Relaxed point defects in Cu2GeS3 (Cc)

Each is one defect in a periodic cell, named by the atoms that it adds and removes. Nearby atoms may have rearranged, and its site needn't be the most stable one. Unless it was free, the lattice is the bulk crystal's, which may come from another functional.

One interstitial Cd atom (CdCu16Ge8S24, charge +2), loosely relaxed in r2SCAN:
49
Lattice="-5.3153 -5.6061 6.089 5.3153 -5.6061 -6.089 7.5296 -5.6061 6.0921" pbc="T T T"
Cu 7.399 -8.336 -3.12
Cu 4.244 -6.507 -3.118
S 3.26 -8.384 -2.345
S 6.396 -6.501 -2.327
S 3.334 -4.596 -2.348
Cu 8.405 -8.752 -0.306
Cu 6.3 -10.204 -0.176
Cu 3.239 -8.446 -0.082
Cu 3.25 -4.606 -0.065
Ge 6.404 -6.543 0.011
Ge 0.258 -6.531 0.164
S 2.154 -10.26 0.708
S 5.369 -8.379 0.714
S 2.373 -6.525 0.728
S 2.172 -2.79 0.699
S 5.387 -4.613 0.76
S 8.423 -10.569 0.879
Cd 5.448 -12.11 2.883
Ge 2.171 -10.186 3.045
Cu -1.028 -8.322 2.958
Cu 5.452 -8.321 2.979
Cu 2.185 -6.551 2.989
Ge 8.75 -10.17 3.146
Ge 5.492 -4.712 3.103
Ge -0.993 -4.591 3.077
S 1.112 -8.381 3.718
S -2.13 -6.515 3.726
S 1.146 -4.667 3.661
S 4.233 -14.168 3.78
S 4.287 -10.099 3.763
S 7.562 -8.414 3.771
S 4.32 -6.552 3.812
S 7.782 -12.143 3.903
Cu 5.024 -12.978 5.588
Cu 7.514 -15.865 6.016
Cu 4.372 -10.421 6.037
Cu 1.221 -8.477 5.981
Cu 7.553 -8.399 6.051
Ge -2.113 -6.591 6.057
Ge 4.426 -6.689 6.165
S 0.069 -6.581 6.518
S 6.617 -13.933 6.785
S 3.215 -12.247 6.801
S 6.522 -10.265 6.823
S 3.34 -8.518 6.795
S 6.532 -6.53 6.786
Cu 3.242 -12.144 9.105
Cu 3.348 -8.421 9.053
S 2.283 -10.242 9.827

One interstitial Cd atom (CdCu16Ge8S24), loosely relaxed in r2SCAN:
49
Lattice="-5.3153 -5.6061 6.089 5.3153 -5.6061 -6.089 7.5296 -5.6061 6.0921" pbc="T T T"
Cu 4.243 -6.521 -3.054
Cu 7.412 -8.395 -2.895
S 3.213 -8.368 -2.259
S 3.227 -4.65 -2.311
S 6.382 -6.509 -2.243
Cu 3.295 -8.324 -0.017
Cu 3.189 -4.669 0.014
Cu 6.377 -10.299 0.058
Cu 9.582 -8.416 0.059
Ge 6.446 -6.609 0.093
Ge 0.084 -6.548 0.146
S 8.554 -10.259 0.837
S 5.385 -8.412 0.801
S 2.196 -6.528 0.798
S 2.082 -9.994 0.925
S 5.395 -4.7 0.889
S 2.068 -2.919 0.959
Cu -0.952 -8.385 3.02
Cu 8.584 -13.931 3.129
Ge 2.217 -10.196 3.147
Cu 5.334 -8.363 3.079
Cu 2.097 -6.519 3.064
Ge -1.032 -4.565 3.107
Cu 5.326 -12.168 3.185
Ge 8.63 -10.213 3.172
Ge 5.371 -4.591 3.231
S -2.176 -6.454 3.456
S 4.336 -10.251 3.816
S 7.506 -8.391 3.796
S 4.255 -14.011 3.885
S 7.505 -12.108 3.907
S 1.166 -8.398 3.914
S 4.273 -6.529 3.879
S 1.056 -4.684 3.862
Cd -3.523 -6.435 5.647
Ge -1.103 -7.893 5.724
Cu 7.445 -15.773 6.137
Cu 4.302 -10.281 6.074
Cu 7.504 -8.44 6.085
Cu 1.286 -8.39 6.247
Ge 4.366 -6.56 6.227
S 6.436 -13.922 6.847
S 3.24 -12.126 6.792
S 6.497 -6.514 6.844
S 6.454 -10.254 6.854
S 3.398 -8.41 6.943
S 0.182 -6.534 7.042
Cu 3.102 -12.084 9.047
S 2.203 -10.203 9.907

One interstitial Cd atom (CdCu16Ge8S24, charge +1, atomic moments summing to 0.8 μB), loosely relaxed in r2SCAN:
49
Lattice="-5.3153 -5.6061 6.089 5.3153 -5.6061 -6.089 7.5296 -5.6061 6.0921" pbc="T T T"
Cu 4.205 -6.51 -3.085
Cu 7.423 -8.401 -2.989
S 6.355 -6.517 -2.335
S 3.234 -4.631 -2.297
S 3.223 -8.333 -2.213
Cu 6.392 -10.28 -0.011
Cu 9.74 -8.576 -0.047
Cu 3.189 -8.43 0.04
Ge 6.416 -6.615 -0.018
Ge 0.096 -6.547 0.031
Cu 3.196 -4.674 -0.007
Cu 0.013 -10.258 0.118
S 5.367 -8.408 0.703
S 2.177 -10.303 0.829
S 8.57 -10.304 0.774
S 2.19 -6.547 0.752
S 5.376 -4.688 0.764
S 2.155 -2.856 0.842
Cu 8.681 -13.905 2.986
Cu 5.335 -8.304 2.964
Cu 2.083 -6.526 3.033
Cu 5.369 -12.188 3.083
Ge 2.196 -10.191 3.142
Ge 8.666 -10.194 3.123
Cu -1.05 -8.364 3.071
Ge -1.033 -4.588 3.119
Ge 5.339 -4.634 3.097
S 4.366 -10.231 3.598
S 7.513 -8.357 3.605
S 4.291 -14.038 3.776
S 7.539 -12.123 3.784
S 1.101 -8.399 3.826
S 4.26 -6.536 3.81
S 1.095 -4.666 3.808
S -2.05 -6.616 4.155
Cu 4.436 -10.192 5.815
Cu 7.669 -8.328 5.885
Cu 1.115 -8.457 6.095
Ge 4.407 -6.57 6.159
S 3.301 -12.236 6.377
Ge -1.962 -6.676 6.419
S 6.604 -10.193 6.586
S 3.309 -8.413 6.765
S 6.519 -6.573 6.817
S 6.509 -13.939 6.88
S 0.184 -6.577 6.908
Cd 3.971 -10.853 8.279
S 2.14 -10.121 9.977
Cu 3.203 -12.099 10.401
